Relaxed point defects in CuAlS2 (P-4m2)

Each is one defect in a periodic cell, named by the atoms that it adds and removes. Nearby atoms may have rearranged, and its site needn't be the most stable one. Unless it was free, the lattice is the bulk crystal's, which may come from another functional.

Cu in place of one S atom (Al12Cu13S23, charge -2, atomic moments summing to 0.5 μB), loosely relaxed in r2SCAN:
48
Lattice="-3.7095 -7.419 -5.3263 3.7095 -7.419 5.3263 -7.419 3.7095 5.3263" pbc="T T T"
Cu -3.506 -6.558 -3.961
Al -5.383 -5.507 -2.983
Al -1.877 -9.032 -2.6
Al -1.844 -5.717 -2.611
S -1.978 -10.929 -1.375
S -5.553 -7.316 -1.367
S -5.545 -3.76 -1.395
S -1.777 -3.805 -1.296
S -1.685 -7.411 -1.054
Cu -7.36 -7.37 0.028
Cu -3.716 -7.415 0.008
Cu -3.692 -3.731 -0.032
Cu -0.541 -12.054 0.123
Cu -3.735 -11.1 0.077
Cu -7.319 -3.685 0.057
Cu 0.017 -3.604 0.149
Cu 0.13 -7.52 0.313
S -0.061 -9.599 1.292
S -3.78 -9.243 1.424
S -7.411 -5.519 1.424
S -3.714 -5.55 1.406
S -3.679 -1.894 1.402
S -7.303 -1.845 1.415
S -0.001 -1.556 1.36
S 0.096 -5.513 1.471
Al 1.769 -9.484 2.606
Al -1.861 -9.32 2.653
Al -1.824 -5.543 2.682
Al -5.51 -1.859 2.74
Al -1.824 -1.77 2.712
Al -5.634 -9.244 2.788
Al -5.558 -5.563 2.751
Al 1.969 -5.512 2.925
S 1.607 -7.647 3.834
S -1.881 -7.439 3.949
S -5.466 -11.196 3.972
S -1.857 -3.67 3.982
S -5.551 0.005 4.049
S -5.628 -7.39 4.071
S -5.544 -3.706 4.069
Cu -3.722 -7.445 5.331
Cu -0.068 -7.468 5.379
Cu -3.675 -3.682 5.397
S -0.079 -5.592 6.646
S -3.734 -5.584 6.696
S -3.711 -1.804 6.71
Al -1.866 -5.615 7.989
Cu -3.83 -3.049 9.673

Cu in place of one S atom (Al12Cu13S23, charge -4, atomic moments summing to 0.4 μB), relaxed in r2SCAN:
48
Lattice="-3.7095 -7.419 -5.3263 3.7095 -7.419 5.3263 -7.419 3.7095 5.3263" pbc="T T T"
Cu -3.469 -6.737 -3.918
Al -5.298 -5.472 -3.013
Al -1.958 -8.663 -2.777
Al -1.881 -5.819 -2.598
S -1.934 -10.71 -1.491
S -5.542 -7.35 -1.378
S -5.527 -3.75 -1.379
S -1.795 -3.84 -1.354
S -1.683 -7.351 -0.911
Cu -7.345 -7.325 -0.013
Cu -7.317 -3.678 0.032
Cu -3.666 -3.722 -0.037
Cu -0.756 -12.186 0.105
Cu -3.549 -11.097 0.066
Cu -3.753 -7.464 0.082
Cu -0.029 -3.707 0.128
Cu 0.176 -7.491 0.387
S -0.054 -9.578 1.301
S -0.179 -1.703 1.301
S -7.368 -5.499 1.401
S -3.664 -5.53 1.407
S -3.731 -1.91 1.419
S -7.336 -1.841 1.414
S -3.852 -9.277 1.49
S 0.173 -5.507 1.553
Al 1.749 -9.456 2.629
Al -1.887 -9.35 2.627
Al -5.534 -5.551 2.712
Al -1.779 -5.539 2.695
Al -5.554 -1.857 2.739
Al -1.88 -1.83 2.739
Al -5.796 -9.248 2.889
S 1.65 -7.658 3.875
S -1.868 -7.457 3.931
S -5.434 -11.295 3.951
S -1.835 -3.704 4.042
S -5.564 -0.012 4.047
S -5.569 -7.325 4.054
S -5.559 -3.703 4.055
Cu -3.688 -7.424 5.343
Cu -0.071 -7.503 5.365
Cu -3.7 -3.678 5.393
S -0.066 -5.624 6.634
S -3.719 -1.758 6.628
S -3.759 -5.572 6.702
Al -1.862 -5.662 7.948
Al -5.301 -1.682 8.351
Cu -3.752 -3.006 9.641

Cu in place of one Al atom (Al11Cu13S24, charge -2), relaxed in r2SCAN:
48
Lattice="-3.7095 -7.419 -5.3263 3.7095 -7.419 5.3263 -7.419 3.7095 5.3263" pbc="T T T"
Al -5.512 -5.563 -2.728
Al -1.858 -9.212 -2.601
S -1.869 -11.135 -1.367
S -5.565 -7.405 -1.352
S -5.562 -3.725 -1.371
S -1.846 -7.437 -1.318
S -1.847 -3.69 -1.328
Cu -0.029 -11.154 0.006
Cu -0.01 -7.45 -0.007
Cu -7.415 -7.416 0.004
Cu -3.684 -7.441 -0.012
Cu -7.39 -3.694 0.011
Cu -3.687 -3.672 -0.023
Cu -0.018 -3.669 -0.014
S -0.02 -12.985 1.326
S -3.722 -5.558 1.336
S 0.005 -5.556 1.327
S -7.394 -1.857 1.328
S -3.729 -9.282 1.374
S 0.008 -9.285 1.358
S -7.427 -5.567 1.365
S -3.698 -1.843 1.366
S 0.014 -1.844 1.368
Al -1.854 -5.561 2.624
Al -5.612 -1.848 2.61
Al -5.567 -9.277 2.704
Al -1.843 -9.293 2.657
Al 1.843 -9.332 2.72
Al -5.569 -5.554 2.663
Al 1.84 -5.562 2.659
Cu -9.274 -1.859 2.66
Al -1.839 -1.831 2.658
S -1.849 -7.41 3.94
S -5.572 -11.141 3.994
S -5.561 -7.405 3.986
S 1.842 -7.41 3.954
S -5.556 -3.7 3.97
S -1.854 -3.71 3.957
S -5.56 -0.007 3.979
Cu -3.673 -7.44 5.342
Cu -0.004 -7.416 5.323
Cu 3.673 -7.399 5.338
Cu -3.707 -3.715 5.327
Cu -0.003 -3.716 5.329
S -3.724 -5.561 6.686
S -0.03 -5.565 6.687
S -3.702 -1.857 6.69
Al -1.878 -5.573 8.003

Cu in place of one Al atom (Al11Cu13S24, charge -1, atomic moments summing to 0.9 μB), relaxed in r2SCAN:
48
Lattice="-3.7095 -7.419 -5.3263 3.7095 -7.419 5.3263 -7.419 3.7095 5.3263" pbc="T T T"
Al -5.531 -5.571 -2.712
Al -1.851 -9.208 -2.615
S -1.866 -11.126 -1.365
S -5.565 -7.412 -1.35
S -5.547 -3.723 -1.371
S -1.855 -7.415 -1.317
S -1.848 -3.71 -1.323
Cu -0.025 -11.158 0.015
Cu -0.03 -7.453 -0.002
Cu -7.419 -7.413 0.004
Cu -3.685 -7.445 -0.007
Cu -7.379 -3.685 0.008
Cu -3.678 -3.682 -0.008
Cu -0.027 -3.668 -0.002
S -0.023 -12.992 1.323
S 0.008 -9.288 1.35
S -3.724 -5.564 1.34
S 0.009 -5.559 1.328
S -7.398 -1.852 1.329
S -3.724 -9.282 1.363
S -7.424 -5.559 1.359
S -3.704 -1.846 1.359
S 0.008 -1.838 1.366
Al -1.857 -5.56 2.633
Cu -9.281 -1.852 2.643
Al -5.606 -1.844 2.621
Al -5.567 -9.274 2.691
Al -1.85 -9.289 2.658
Al 1.857 -9.335 2.707
Al -5.569 -5.552 2.667
Al -1.853 -1.84 2.665
S -1.842 -7.412 3.943
S -5.564 -11.13 3.993
S -5.562 -7.408 3.985
S 1.843 -7.42 3.954
S -5.564 -3.697 3.974
S -1.855 -3.713 3.963
S -5.565 -0.002 3.982
Cu -3.678 -7.438 5.335
Cu 0 -7.415 5.326
Cu 3.677 -7.403 5.337
Cu -3.713 -3.718 5.327
Cu -0.003 -3.717 5.327
S -3.714 -5.566 6.682
S -0.025 -5.564 6.681
S -3.701 -1.856 6.682
Al -1.867 -5.568 8.004
Al -5.568 -1.851 7.983

Al in place of one S atom (Al13Cu12S23, charge +1), relaxed in r2SCAN:
48
Lattice="-3.7095 -7.419 -5.3263 3.7095 -7.419 5.3263 -7.419 3.7095 5.3263" pbc="T T T"
Al -5.794 -5.598 -2.764
S -5.587 -3.784 -1.354
S -1.94 -11.157 -1.335
S -5.568 -7.402 -1.334
S -1.793 -7.422 -1.291
S -1.817 -3.762 -1.29
Cu -3.693 -7.426 -0.009
Cu -3.72 -3.746 -0.007
Cu 0.04 -7.519 0.093
Cu -7.381 -7.442 0.053
Cu -7.377 -3.739 0.075
Cu 0.015 -3.659 0.084
Al 0.042 -13.024 1.172
S -0.012 -5.588 1.349
S -0.05 -9.385 1.412
S -3.743 -9.28 1.355
S -7.386 -5.595 1.411
S -3.709 -5.59 1.363
S -7.172 -1.873 1.365
S -3.637 -1.898 1.364
S 0.03 -1.797 1.42
Al -9.025 -1.884 2.628
Al 1.808 -9.358 2.729
Al -5.574 -9.289 2.679
Al -1.935 -9.328 2.719
Al -5.523 -5.565 2.705
Al -1.868 -5.585 2.679
Al 1.831 -5.589 2.658
Al -9.221 -5.538 2.724
Al -5.423 -1.875 2.745
Al -1.849 -1.848 2.728
S -5.532 -11.12 4.047
S -5.512 -7.455 4.036
S -1.87 -7.446 3.977
S 1.751 -7.443 3.991
S -5.533 -3.741 4.045
S -1.867 -3.727 3.989
S -5.54 -0.019 4.062
Cu -7.446 -7.171 5.088
Cu -7.473 3.394 5.094
Cu -0.067 -7.456 5.388
Cu -3.667 -7.428 5.399
Cu -3.683 -3.74 5.381
Cu -0.054 -3.723 5.373
S -3.79 -5.576 6.74
S -0.243 -5.581 6.661
S -3.716 -1.88 6.72
Al -1.969 -5.605 8.07

Al in place of one S atom (Al13Cu12S23, charge +3), relaxed in r2SCAN:
48
Lattice="-3.7095 -7.419 -5.3263 3.7095 -7.419 5.3263 -7.419 3.7095 5.3263" pbc="T T T"
Al -3.703 -7.008 -2.892
Al -5.847 -5.458 -2.575
S -5.633 -7.436 -1.373
S -1.787 -7.441 -1.355
S -1.909 -11.19 -1.302
S -5.556 -3.664 -1.325
S -1.832 -3.656 -1.287
Cu -3.714 -7.398 -0.12
Cu -7.398 -3.705 0.018
Cu -3.704 -3.725 0.003
S -3.73 -9.237 1.315
S -7.361 -5.563 1.33
S -3.686 -5.577 1.305
S 0.012 -5.53 1.342
S -3.739 -1.855 1.313
S -7.373 -1.827 1.304
S -0.02 -9.347 1.386
S 0.013 -1.775 1.49
Al -1.857 -5.59 2.647
Al -5.566 -9.248 2.653
Al -1.905 -9.241 2.655
Al -9.102 -5.688 2.718
Al -5.502 -5.564 2.658
Al -2.009 -1.98 2.699
Al -5.551 -1.842 2.668
Al -9.031 -1.74 2.754
S -5.525 -11.099 3.994
S -5.506 -7.411 3.979
S -1.844 -7.415 3.968
S 1.823 -7.421 4.006
S -1.89 -3.765 4.001
S -5.591 -3.702 3.96
S -5.534 0.033 3.968
Cu -7.412 -7.035 5.006
Cu -7.41 3.442 5.138
Cu -3.664 -7.383 5.323
Cu -0.03 -7.42 5.331
Cu -3.76 -3.724 5.311
Cu -0.065 -3.669 5.347
Cu -7.357 0.007 5.316
Cu -3.807 -0.036 5.429
Cu -7.307 -3.755 5.454
S -0.079 -5.546 6.622
S -3.74 -5.554 6.673
S -3.708 -1.891 6.683
Al -5.562 -5.548 7.99
Al -1.908 -5.529 7.98
Al -5.551 -1.883 7.985

Al in place of one S atom (Al13Cu12S23, charge -1), relaxed in r2SCAN:
48
Lattice="-3.7095 -7.419 -5.3263 3.7095 -7.419 5.3263 -7.419 3.7095 5.3263" pbc="T T T"
Al -1.885 -9.143 -2.646
Al -5.685 -5.591 -2.614
S -2.045 -11.03 -1.425
S -5.605 -7.448 -1.229
S -1.758 -7.422 -1.204
S -5.622 -3.725 -1.238
S -1.75 -3.72 -1.21
Cu -3.689 -7.453 0.036
Cu -3.693 -3.717 -0.016
Cu -7.434 -7.448 0.109
Cu -7.428 -3.693 0.142
Cu 0.047 -7.593 0.202
Cu 0.048 -3.585 0.222
Al 0.022 -12.972 1.268
S -0.052 -9.614 1.334
S -3.736 -9.307 1.392
S -7.413 -5.573 1.425
S -3.678 -5.564 1.356
S 0.045 -5.591 1.385
S -7.244 -1.854 1.449
S -3.654 -1.9 1.423
S -0.004 -1.572 1.354
Al -1.87 -9.374 2.69
Al 1.769 -9.435 2.661
Al -1.825 -5.591 2.671
Al -5.519 -5.534 2.674
Al -9.13 -1.86 2.745
Al -1.799 -1.819 2.721
Al -5.574 -9.305 2.759
Al 1.879 -5.592 2.794
Al -5.458 -1.878 2.78
S 1.649 -7.567 3.903
S -5.472 -11.22 3.982
S -1.86 -7.47 3.952
S -5.443 -7.377 3.963
S -1.847 -3.728 3.979
S -5.546 -3.746 4.064
S -5.563 -0.022 4.081
Cu -7.484 -8.077 4.548
Cu -7.508 -10.515 4.585
Cu -3.65 -7.457 5.401
Cu -0.08 -7.485 5.408
Cu -0.057 -3.757 5.422
Cu -3.671 -3.728 5.37
S -3.769 -5.591 6.72
S -0.143 -5.631 6.702
S -3.709 -1.89 6.744
Al -1.929 -5.646 8.029

Al in place of one S atom (Al13Cu12S23, charge -3), relaxed in r2SCAN:
48
Lattice="-3.7095 -7.419 -5.3263 3.7095 -7.419 5.3263 -7.419 3.7095 5.3263" pbc="T T T"
Al -1.873 -9.287 -2.651
Al -2 -5.73 -2.68
Al -5.482 -5.391 -2.512
S -1.963 -11.129 -1.366
S -1.854 -3.82 -1.318
S -1.785 -7.539 -1.232
S -5.608 -7.319 -1.205
S -5.615 -3.554 -1.153
Cu -3.697 -7.444 0.021
Cu -7.497 -3.679 0.139
Cu -3.664 -3.626 0.064
Al -0.158 -13.232 1.067
S -0.057 -9.451 1.337
S 0.068 -2.135 1.347
S -3.746 -9.297 1.413
S 0.003 -5.714 1.423
S -7.396 -5.586 1.41
S -3.661 -5.548 1.363
S -3.514 -1.795 1.435
S -7.332 -1.865 1.503
Al -1.498 -0.527 1.922
Al 1.776 -9.446 2.655
Al -1.877 -9.28 2.704
Al -5.501 -5.554 2.668
Al -5.4 -1.845 2.67
Al -5.588 -9.289 2.753
Al 1.849 -5.609 2.755
Al -1.845 -5.498 2.779
S 1.723 -7.574 3.888
S -5.569 -11.191 4.008
S -5.537 -7.391 3.99
S -1.873 -7.424 3.998
S -5.507 -3.718 3.997
S -1.862 -3.703 3.986
S -5.544 -0.04 4.033
Cu -7.507 3.301 5.144
Cu -7.489 -7.567 5.174
Cu -7.428 -0.249 5.307
Cu -3.701 -7.514 5.392
Cu -0.055 -7.386 5.419
Cu -7.333 -3.856 5.39
Cu -3.632 -3.795 5.357
Cu -0.11 -3.775 5.382
Cu -3.725 -0.063 5.43
S -3.767 -5.626 6.722
S -0.072 -5.552 6.795
S -3.722 -1.92 6.766
Al -1.908 -5.613 8.024

Al in place of one S atom (Al13Cu12S23, charge +2, atomic moments summing to 0.5 μB), relaxed in r2SCAN:
48
Lattice="-3.7095 -7.419 -5.3263 3.7095 -7.419 5.3263 -7.419 3.7095 5.3263" pbc="T T T"
Al -5.818 -5.596 -2.621
S -1.935 -11.163 -1.332
S -5.575 -7.427 -1.315
S -1.822 -7.435 -1.287
S -5.569 -3.754 -1.329
S -1.823 -3.739 -1.282
Cu -3.706 -7.425 -0.003
Cu -3.71 -3.745 0.006
Cu 0.037 -7.521 0.084
Cu -7.412 -7.449 0.055
Cu -7.378 -3.747 0.075
Cu 0.035 -3.659 0.087
Al 0.034 -13.004 1.109
S -0.013 -5.59 1.344
S -0.036 -9.384 1.409
S -3.735 -9.286 1.352
S -7.393 -5.601 1.402
S -3.709 -5.592 1.364
S -7.252 -1.877 1.363
S -3.671 -1.89 1.362
S 0.013 -1.795 1.418
Al 1.837 -5.59 2.647
Al -5.569 -9.291 2.665
Al -1.928 -9.307 2.709
Al 1.838 -9.335 2.711
Al -9.228 -5.555 2.71
Al -5.527 -5.568 2.699
Al -1.867 -5.587 2.679
Al -9.007 -1.877 2.744
Al -5.462 -1.883 2.731
Al -1.877 -1.87 2.717
S -5.515 -11.128 4.031
S -5.51 -7.46 4.029
S -1.863 -7.444 3.983
S 1.774 -7.435 3.998
S -5.549 -3.742 4.036
S -1.868 -3.733 3.99
S -5.548 -0.019 4.036
Cu -7.439 -7.179 5.09
Cu -7.445 3.412 5.099
Cu -0.058 -7.455 5.375
Cu -3.666 -7.433 5.387
Cu -3.694 -3.737 5.361
Cu -0.06 -3.723 5.364
S -3.763 -5.576 6.718
S -0.161 -5.581 6.664
S -3.713 -1.886 6.709
Al -1.938 -5.604 8.04

Al in place of one S atom (Al13Cu12S23, charge -2, atomic moments summing to 0.4 μB), relaxed in r2SCAN:
48
Lattice="-3.7095 -7.419 -5.3263 3.7095 -7.419 5.3263 -7.419 3.7095 5.3263" pbc="T T T"
Al -1.891 -9.161 -2.609
Al -5.65 -5.566 -2.625
S -2.051 -11.005 -1.377
S -5.583 -7.435 -1.249
S -1.759 -7.423 -1.185
S -5.623 -3.714 -1.222
S -1.734 -3.72 -1.192
Cu -7.442 -7.403 0.041
Cu -3.686 -3.707 -0.016
Cu -3.775 -11.125 0.143
Cu -3.693 -7.489 0.065
Cu 0.046 -7.576 0.242
Cu -7.428 -3.714 0.162
Cu 0.059 -3.627 0.259
Al 0.023 -12.92 1.231
S -0.08 -9.596 1.373
S -7.421 -5.591 1.436
S -3.65 -5.56 1.351
S 0.125 -5.603 1.444
S -7.277 -1.854 1.45
S -3.654 -1.899 1.436
S 0.008 -1.602 1.37
S -3.833 -9.294 1.478
Al -1.922 -9.359 2.701
Al 1.75 -9.428 2.689
Al -1.78 -5.596 2.662
Al -5.504 -5.534 2.658
Al -1.785 -1.825 2.725
Al -5.807 -9.305 2.823
Al -9.175 -1.858 2.766
Al -5.479 -1.878 2.762
S 1.671 -7.586 3.934
S -5.45 -11.273 3.988
S -1.855 -7.459 3.968
S -5.42 -7.327 3.967
S -5.586 -3.746 4.031
S -1.827 -3.739 3.97
S -5.588 -0.027 4.053
Cu -7.456 -8.12 4.433
Cu -7.468 -10.463 4.508
Cu -3.688 -3.809 5.272
Cu -0.065 -7.49 5.408
Cu -3.646 -7.444 5.411
S -3.718 -1.921 6.53
S -3.788 -5.587 6.726
S -0.129 -5.629 6.701
Al -1.929 -5.648 8.012
Al -5.342 -1.88 8.155

Al in place of one S atom (Al13Cu12S23, charge -4, atomic moments summing to 0.4 μB), loosely relaxed in r2SCAN:
48
Lattice="-3.7095 -7.419 -5.3263 3.7095 -7.419 5.3263 -7.419 3.7095 5.3263" pbc="T T T"
Al -1.867 -9.267 -2.675
Al -2.063 -5.671 -2.673
Al -5.479 -5.399 -2.551
S -1.962 -11.095 -1.359
S -1.867 -3.798 -1.268
S -1.796 -7.519 -1.248
S -5.576 -7.301 -1.213
S -5.629 -3.582 -1.166
Cu -3.684 -7.449 0.038
Cu 0.02 -7.569 0.122
Cu -7.503 -3.664 0.14
Cu -3.715 -3.616 0.098
Al -0.149 -13.221 1.026
S 0.091 -2.139 1.327
S -0.069 -9.466 1.365
S -3.744 -9.296 1.426
S -7.398 -5.583 1.387
S -3.616 -5.56 1.375
S 0.016 -5.701 1.455
S -7.445 -1.848 1.495
S -3.5 -1.798 1.459
Al -1.481 -0.502 1.876
Al -5.491 -5.427 2.63
Al -5.447 -2.037 2.57
Al 1.772 -9.45 2.679
Al -1.883 -9.288 2.726
Al -5.588 -9.272 2.77
Al 1.872 -5.589 2.778
Al -1.833 -5.515 2.806
S 1.761 -7.563 3.892
S -5.528 -7.325 3.927
S -5.544 -11.21 3.971
S -1.861 -7.44 4.031
S -1.867 -3.715 4.01
S -5.542 -0.146 3.959
S -5.541 -3.743 4.136
Cu -7.451 -7.554 5.136
Cu -7.451 3.303 5.14
Cu -7.385 -0.267 5.291
Cu -3.743 -7.501 5.374
Cu -0.001 -7.403 5.424
Cu -3.618 -3.789 5.404
Cu -0.104 -3.766 5.39
Cu -3.734 -0.062 5.372
S -3.777 -5.64 6.743
S -0.095 -5.555 6.786
S -3.711 -1.892 6.772
Al -1.911 -5.666 8.031

Al in place of one Cu atom (Al13Cu11S24, charge +2), loosely relaxed in r2SCAN:
48
Lattice="-3.7095 -7.419 -5.3263 3.7095 -7.419 5.3263 -7.419 3.7095 5.3263" pbc="T T T"
Al -5.637 -5.57 -2.62
S -1.884 -3.727 -1.353
S -1.872 -11.114 -1.349
S -5.555 -7.425 -1.344
S -1.862 -7.421 -1.339
S -5.575 -3.714 -1.345
Cu -3.719 -11.115 0.003
Cu -3.71 -7.427 0.016
Cu -7.418 -3.714 0.025
Cu -3.731 -3.729 0.006
S -0.012 -13.003 1.315
S -0.007 -9.283 1.343
S -7.403 -5.576 1.339
S -3.699 -5.572 1.344
S 0.004 -5.559 1.336
S -3.717 -1.861 1.329
S -7.416 -1.845 1.334
S -0.001 -1.836 1.311
S -3.712 -9.281 1.359
Al -5.566 -9.194 2.632
Al -1.859 -9.269 2.672
Al -1.853 -5.565 2.658
Al -9.199 -5.548 2.689
Al -5.541 -5.55 2.662
Al -9.21 -1.874 2.689
Al -5.564 -1.872 2.659
Al -1.926 -1.855 2.691
S -5.583 -11.128 4
S -5.546 -7.403 3.991
S -1.817 -7.416 3.978
S 1.874 -7.417 3.991
S -5.565 -3.708 3.979
S -1.834 -3.706 3.966
S -5.561 -0.012 3.977
Cu -7.418 -7.411 5.29
Cu -3.673 -7.412 5.311
Cu -7.412 -3.714 5.323
Cu -3.697 -3.708 5.292
Cu -7.432 -0.004 5.288
Cu -3.706 -0.013 5.32
Cu 0.01 -7.413 5.358
S -3.72 -5.552 6.657
S -0.017 -5.546 6.674
S -3.704 -1.868 6.665
Al -5.569 -5.635 7.942
Al -5.559 -1.782 7.94
Al -1.88 -5.634 7.953
Al -3.711 -3.71 10.643

One Cu vacancy (Al24Cu23S48, charge -1), relaxed in r2SCAN:
95
Lattice="0 7.419 10.6527 7.419 -11.1285 0 7.419 11.1285 0" pbc="T T T"
Cu 7.419 -7.471 0.033
Cu 3.699 -3.703 0.001
Cu 7.42 -3.716 0.007
Cu 11.139 -3.705 0.001
Cu 3.702 3.7 0
Cu 7.419 3.712 0.004
Cu 11.135 3.699 0.001
Cu 7.421 7.476 0.032
S 7.42 -9.339 1.338
S 7.418 -5.575 1.348
S 3.696 -1.847 1.35
S 11.138 -1.849 1.35
S 3.698 1.845 1.348
S 11.137 1.844 1.349
S 3.71 5.563 1.345
S 7.418 5.575 1.342
S 11.127 5.562 1.344
S 7.418 9.342 1.339
S 7.417 -1.857 1.355
S 7.417 1.853 1.35
Al 1.81 1.849 2.647
Al 13.027 1.847 2.644
Al 5.607 9.277 2.647
Al 9.227 9.277 2.648
Al 5.562 -5.575 2.666
Al 9.272 -5.575 2.665
Al 5.546 -1.857 2.659
Al 9.287 -1.859 2.66
Al 5.548 1.853 2.657
Al 9.285 1.854 2.657
Al 5.565 5.571 2.663
Al 9.271 5.571 2.662
S 5.566 -3.714 3.975
S 9.272 -3.715 3.976
S 1.861 -0.001 3.984
S 5.566 0 3.976
S 9.271 0 3.975
S 12.976 -0.002 3.984
S 1.861 3.705 3.981
S 5.57 3.709 3.975
S 9.271 3.71 3.975
S 12.979 3.703 3.98
S 5.559 7.417 3.981
S 9.279 7.416 3.981
Cu 7.418 -3.712 5.331
Cu 3.711 -0.004 5.327
Cu 7.418 0.001 5.325
Cu 11.126 -0.002 5.326
Cu 3.716 3.704 5.326
Cu 7.42 3.709 5.332
Cu 11.126 3.706 5.326
Cu 3.707 7.415 5.331
Cu 7.419 7.414 5.328
Cu 11.132 7.414 5.332
Cu 7.419 11.121 5.326
Cu 7.419 14.834 5.325
S 7.419 -5.574 6.672
S 7.417 -1.849 6.67
S 3.711 1.852 6.675
S 7.418 1.856 6.679
S 11.124 1.852 6.674
S 3.709 5.556 6.675
S 7.418 5.564 6.684
S 11.127 5.557 6.675
S 3.704 9.276 6.675
S 7.418 9.269 6.684
S 11.132 9.274 6.675
S 7.417 12.976 6.676
Al 5.568 -1.902 8.013
Al 9.266 -1.902 8.01
Al 5.56 1.84 7.997
Al 9.274 1.84 7.998
Al 1.849 5.608 8.009
Al 5.554 5.562 7.995
Al 9.28 5.564 7.995
Al 12.987 5.605 8.008
Al 5.553 9.269 7.991
Al 9.281 9.268 7.991
Al 5.561 12.995 7.994
Al 9.272 12.995 7.993
S 5.573 -0.01 9.305
S 9.266 -0.012 9.304
S 1.846 3.717 9.301
S 5.564 3.703 9.309
S 9.275 3.703 9.308
S 12.993 3.717 9.303
S 1.784 7.417 9.318
S 5.556 7.416 9.311
S 9.282 7.416 9.312
S 13.054 7.414 9.316
S 5.563 11.131 9.304
S 9.274 11.13 9.303
Cu 3.657 7.419 10.617
Cu 11.181 7.416 10.619
Cu 7.419 7.415 10.65
